Relaxed surfaces of KInSb4 (Pnma)

Miller indices refer to the conventional cell with roughly a = 10.6 Å, b = 4.3 Å, c = 18.4 Å. A slab's termination, or an adsorbate's site, needn't be the most stable one. Unless it was free, the lattice is the bulk crystal's, which may come from another functional.

A (001) slab (8 In, 8 K and 32 Sb atoms), relaxed in r2SCAN+rVV10 with the first 24 atoms held:
48
Lattice="8.5829 0 0 0 10.6534 0 0 0 33.8343" pbc="T T F"
In 1.073 3.299 13.343
In 5.364 3.299 13.343
Sb 3.219 1.596 14.006
Sb 7.51 1.596 14.006
K 3.219 8.672 14.586
K 7.51 8.672 14.586
Sb 1.073 5.708 14.871
Sb 5.364 5.708 14.871
Sb 3.219 4.945 16.633
Sb 7.51 4.945 16.633
K 1.073 1.981 16.917
K 5.364 1.981 16.917
Sb 1.073 9.057 17.497
Sb 5.364 9.057 17.497
In 3.219 7.354 18.16
In 7.51 7.354 18.16
Sb 3.219 1.316 19.741
Sb 7.51 1.316 19.741
Sb 1.073 10.077 20.143
Sb 5.364 10.077 20.143
Sb 1.073 4.751 20.497
Sb 5.364 4.751 20.497
Sb 3.219 6.643 20.9
Sb 7.51 6.643 20.9
K 7.51 3.167 8.019
Sb 3.219 6.745 8.183
Sb 7.51 6.764 8.27
In 1.106 8.111 9.346
In 5.331 8.111 9.346
Sb 1.123 3.817 10.558
Sb 5.315 3.817 10.558
Sb 3.219 5.793 10.914
Sb 7.51 5.711 10.972
Sb 3.219 0.724 11.319
Sb 7.51 0.721 11.314
Sb 1.074 9.472 11.763
Sb 5.364 9.472 11.763
In 3.219 2.07 22.461
In 7.51 2.071 22.522
Sb 1.068 3.769 23.164
Sb 5.37 3.769 23.164
K 1.055 7.397 23.631
K 5.382 7.397 23.631
Sb 3.219 10.215 23.862
Sb 7.51 10.255 23.926
Sb 1.093 10.378 25.753
Sb 5.344 10.378 25.753
K 3.219 2.608 25.932

A (101) slab (8 In, 8 K and 32 Sb atoms), relaxed in r2SCAN+rVV10 with the first 22 atoms held:
48
Lattice="4.2915 0 0 0 21.1528 0 0 0 32.9681" pbc="T T F"
In 3.219 10.995 12.421
Sb 1.073 7.325 12.655
Sb 1.073 2.784 13.338
Sb 1.073 14.08 13.775
K 3.219 0.009 14.186
Sb 1.073 11.281 14.226
Sb 3.219 4.084 14.77
In 3.219 17.411 14.847
K 3.219 8.572 15.36
Sb 3.219 14.686 15.612
Sb 1.073 18.841 15.985
Sb 3.219 2.312 16.984
Sb 1.073 6.467 17.356
K 1.073 12.581 17.609
In 1.073 3.742 18.121
Sb 1.073 17.069 18.198
Sb 3.219 9.872 18.742
K 1.073 21.144 18.782
Sb 3.219 7.073 19.193
Sb 3.219 18.369 19.63
Sb 3.219 13.828 20.313
In 1.073 10.157 20.547
Sb 1.073 1.078 7.982
K 1.073 7.185 8.647
Sb 3.219 17.733 8.929
Sb 1.073 10.805 9.049
In 1.073 19.594 9.006
Sb 3.219 4.467 9.536
Sb 3.219 1.641 9.843
Sb 3.219 12.424 9.967
K 1.073 15.185 10.067
Sb 3.219 8.494 11.122
In 1.073 4.798 11.355
Sb 3.219 17.981 11.895
Sb 1.073 19.866 11.89
Sb 3.219 1.287 21.078
Sb 1.073 3.171 21.073
In 3.219 16.355 21.613
Sb 1.073 12.659 21.846
K 3.219 5.968 22.902
Sb 1.073 8.729 23.001
Sb 1.073 19.511 23.125
Sb 1.073 16.686 23.432
Sb 3.219 10.348 23.92
In 3.219 1.558 23.962
Sb 1.073 3.42 24.04
K 3.219 13.968 24.321
Sb 3.219 20.075 24.986

A (101) slab (8 In, 8 K and 32 Sb atoms), relaxed in r2SCAN+rVV10 with the first 22 atoms held:
48
Lattice="4.2915 0 0 0 21.1528 0 0 0 32.9681" pbc="T T F"
In 3.219 10.995 12.421
Sb 1.073 7.325 12.655
Sb 1.073 2.784 13.338
Sb 1.073 14.08 13.775
K 3.219 0.009 14.186
Sb 1.073 11.281 14.226
Sb 3.219 4.084 14.77
In 3.219 17.411 14.847
K 3.219 8.572 15.36
Sb 3.219 14.686 15.612
Sb 1.073 18.841 15.985
Sb 3.219 2.312 16.984
Sb 1.073 6.467 17.356
K 1.073 12.581 17.609
In 1.073 3.742 18.121
Sb 1.073 17.069 18.198
Sb 3.219 9.872 18.742
K 1.073 21.144 18.782
Sb 3.219 7.073 19.193
Sb 3.219 18.369 19.63
Sb 3.219 13.828 20.313
In 1.073 10.157 20.547
Sb 1.073 1.095 7.992
K 1.073 7.18 8.644
Sb 3.219 17.753 8.809
In 1.073 19.591 8.972
Sb 1.073 10.847 9.064
Sb 3.219 4.47 9.537
Sb 3.219 1.647 9.855
Sb 3.219 12.459 9.987
K 1.073 15.249 10.007
Sb 3.219 8.496 11.12
In 1.073 4.791 11.355
Sb 3.219 17.902 11.872
Sb 1.073 19.805 11.871
Sb 3.219 1.348 21.097
Sb 1.073 3.251 21.097
In 3.219 16.362 21.613
Sb 1.073 12.657 21.848
K 3.219 5.904 22.961
Sb 1.073 8.694 22.981
Sb 1.073 19.506 23.113
Sb 1.073 16.683 23.431
Sb 3.219 10.306 23.904
In 3.219 1.562 23.996
Sb 1.073 3.4 24.159
K 3.219 13.973 24.324
Sb 3.219 20.057 24.976

A (001) slab (4 In, 4 K and 16 Sb atoms), relaxed in r2SCAN+rVV10 with the first 12 atoms held:
24
Lattice="4.2915 0 0 0 10.6534 0 0 0 33.2539" pbc="T T F"
In 1.073 3.299 12.763
Sb 3.219 1.596 13.426
K 3.219 8.672 14.006
Sb 1.073 5.708 14.291
Sb 3.219 4.945 16.052
K 1.073 1.981 16.337
Sb 1.073 9.057 16.917
In 3.219 7.354 17.58
Sb 3.219 1.316 19.161
Sb 1.073 10.077 19.563
Sb 1.073 4.751 19.917
Sb 3.219 6.643 20.319
Sb 3.219 6.721 7.715
In 1.073 8.12 8.772
Sb 1.073 3.827 9.954
Sb 3.219 5.701 10.438
Sb 3.219 0.682 10.757
Sb 1.073 9.464 11.222
In 3.219 2.029 21.898
Sb 1.073 3.765 22.588
K 1.073 7.46 23.036
Sb 3.219 10.229 23.354
K 3.219 2.62 25.28
Sb 1.073 10.424 25.26

A (011) slab (12 In, 12 K and 48 Sb atoms), relaxed in r2SCAN+rVV10:
72
Lattice="10.6534 0 0 0 18.7714 0 0 0 27.8286" pbc="T T F"
Sb 6.617 5.281 7.848
Sb 9.363 14.667 7.848
Sb 5.705 0.493 8.395
Sb 10.275 9.879 8.395
Sb 8.521 3.37 8.675
Sb 7.459 12.756 8.675
K 2.433 2.224 8.759
K 2.894 11.609 8.759
In 0.965 7.503 8.96
In 4.362 16.889 8.96
Sb 4.71 5.154 9.941
Sb 0.617 14.539 9.941
Sb 9.916 5.466 10.099
Sb 3.583 7.779 10.107
K 7.419 8.344 10.115
Sb 6.064 14.852 10.099
Sb 1.743 17.165 10.107
K 8.561 17.729 10.115
Sb 4.959 1.163 11.043
Sb 0.368 10.549 11.043
In 7.345 2.753 11.248
In 8.635 12.139 11.248
Sb 1.261 4.172 11.668
Sb 4.066 13.558 11.668
Sb 6.552 5.361 12.095
Sb 9.428 14.747 12.095
In 2.072 6.813 12.416
In 3.254 16.199 12.416
Sb 10.262 8.287 12.671
Sb 5.718 17.673 12.671
K 1.971 0.831 13.044
K 3.355 10.217 13.044
Sb 9.063 1.441 13.085
Sb 6.917 10.827 13.085
Sb 10.027 4.017 13.816
Sb 5.953 13.403 13.816
Sb 4.7 4.387 14.013
Sb 0.626 13.773 14.013
Sb 3.737 6.963 14.743
Sb 1.59 16.349 14.743
K 7.298 7.573 14.785
K 8.682 16.959 14.785
Sb 4.935 0.117 15.157
Sb 0.392 9.503 15.157
In 7.399 1.591 15.413
In 8.581 10.977 15.413
Sb 1.225 3.043 15.733
Sb 4.102 12.429 15.733
Sb 6.587 4.233 16.161
Sb 9.393 13.618 16.161
In 2.019 5.652 16.581
In 3.308 15.037 16.581
Sb 10.286 7.241 16.785
Sb 5.694 16.627 16.785
K 2.093 0.061 17.714
Sb 8.91 0.626 17.722
Sb 4.589 2.938 17.729
K 3.234 9.446 17.714
Sb 7.07 10.011 17.722
Sb 0.737 12.324 17.729
Sb 10.037 3.251 17.888
Sb 5.943 12.637 17.888
In 6.292 0.902 18.869
In 9.688 10.287 18.869
K 7.76 6.181 19.069
K 8.22 15.567 19.069
Sb 3.194 5.034 19.153
Sb 2.132 14.42 19.153
Sb 0.378 7.912 19.434
Sb 4.949 17.297 19.434
Sb 1.291 3.123 19.98
Sb 4.036 12.509 19.98

A (103) slab (8 In, 8 K and 32 Sb atoms), relaxed in r2SCAN+rVV10 with the first 18 atoms held:
48
Lattice="4.2915 0 0 0 36.8157 0 0 0 26.0792" pbc="T T F"
K 3.219 26.426 11.045
Sb 1.073 4.429 11.35
Sb 1.073 15.639 11.278
In 1.073 1.58 11.48
Sb 3.219 35.047 11.85
Sb 3.219 17.481 11.868
Sb 3.219 29.819 12.316
In 1.073 31.627 12.587
K 1.073 11.458 13.011
K 3.219 6.861 13.068
In 3.219 23.508 13.493
Sb 1.073 25.315 13.763
Sb 1.073 0.838 14.211
Sb 1.073 20.088 14.229
In 3.219 16.739 14.599
Sb 3.219 13.89 14.73
Sb 3.219 2.68 14.801
K 1.073 28.709 15.035
K 3.219 34.171 8.09
Sb 1.073 16.164 8.431
In 3.219 14.407 8.642
Sb 1.073 28.471 8.68
Sb 1.073 10.561 8.784
Sb 3.219 4.492 9.427
In 3.219 7.375 9.428
Sb 1.073 23.564 9.474
Sb 3.219 30.167 9.479
Sb 3.219 0.432 10.049
K 1.073 19.691 9.974
Sb 3.219 12.034 10.084
Sb 1.073 33.596 10.615
Sb 1.073 8.605 10.816
Sb 3.219 22.356 10.878
Sb 1.073 32.779 15.201
Sb 3.219 9.715 15.263
Sb 3.219 21.539 15.464
Sb 1.073 6.285 15.995
Sb 1.073 17.887 16.031
K 3.219 35.444 16.106
Sb 1.073 24.968 16.601
Sb 3.219 31.57 16.605
In 1.073 10.944 16.651
Sb 1.073 13.827 16.652
Sb 3.219 7.758 17.295
In 1.073 3.912 17.437
Sb 3.219 26.664 17.399
Sb 3.219 2.155 17.649
K 1.073 20.964 17.989

A (012) slab (12 In, 12 K and 48 Sb atoms), relaxed in r2SCAN+rVV10:
72
Lattice="10.6534 0 0 0 20.1895 0 0 0 27.0625" pbc="T T F"
Sb 4.967 4.785 7.805
Sb 9.094 18.832 7.904
Sb 4.125 9.019 8.286
K 3.029 15.336 8.344
Sb 7.311 16.678 8.285
Sb 6.024 2.505 9.011
Sb 3.768 11.709 8.984
In 6.965 6.091 9.145
Sb 1.43 7.984 9.141
K 7.403 12.333 9.061
In 4.222 0.328 9.216
Sb 0.579 18.12 9.662
K 2.162 4.439 9.905
Sb 0.193 13.917 9.926
Sb 6.41 8.751 9.967
Sb 5.977 18.423 10.101
Sb 9.22 4.853 10.26
Sb 1.641 0.503 10.38
In 1.886 10.334 10.64
In 8.621 15.485 10.615
K 8.724 1.109 10.808
Sb 10.126 11.626 11.345
Sb 10.417 7.184 11.416
Sb 3.962 16.877 11.41
Sb 5.002 3.01 11.691
Sb 4.636 7.515 11.859
Sb 9.466 17.906 11.865
K 3.078 13.508 12.17
Sb 6.791 14.008 12.246
In 7.371 4.467 12.465
In 3.124 19.358 12.516
Sb 3.656 9.968 12.901
Sb 5.604 0.54 13.027
K 7.254 10.465 13.197
Sb 1.433 5.871 13.314
Sb 5.929 16.433 13.441
Sb 0.602 16.588 13.622
Sb 6.76 6.96 13.748
K 1.927 2.366 13.865
Sb 0.278 12.292 14.036
Sb 8.982 2.864 14.161
In 8.451 13.662 14.546
In 2.044 8.365 14.597
Sb 1.465 19.013 14.816
K 8.405 19.512 14.893
Sb 9.963 5.317 15.203
Sb 4.139 15.115 15.197
Sb 10.329 9.822 15.372
Sb 5.09 5.648 15.647
Sb 4.799 1.206 15.718
Sb 9.288 16.144 15.653
K 3.398 11.722 16.255
In 7.212 2.497 16.423
In 3.294 17.536 16.448
Sb 6.968 12.328 16.682
Sb 3.893 7.979 16.802
Sb 0.651 14.598 16.962
Sb 1.084 4.08 17.096
Sb 5.519 19.104 17.137
K 7.489 8.393 17.158
Sb 5.905 14.9 17.4
In 9.548 12.504 17.847
Sb 6.757 4.847 17.922
In 1.638 6.74 17.918
K 2.076 0.498 18.002
Sb 9.094 1.122 18.078
Sb 0.697 10.326 18.051
K 8.356 17.685 18.719
Sb 9.452 3.813 18.776
Sb 1.984 16.343 18.777
Sb 3.768 14.189 19.159
Sb 10.294 8.047 19.257
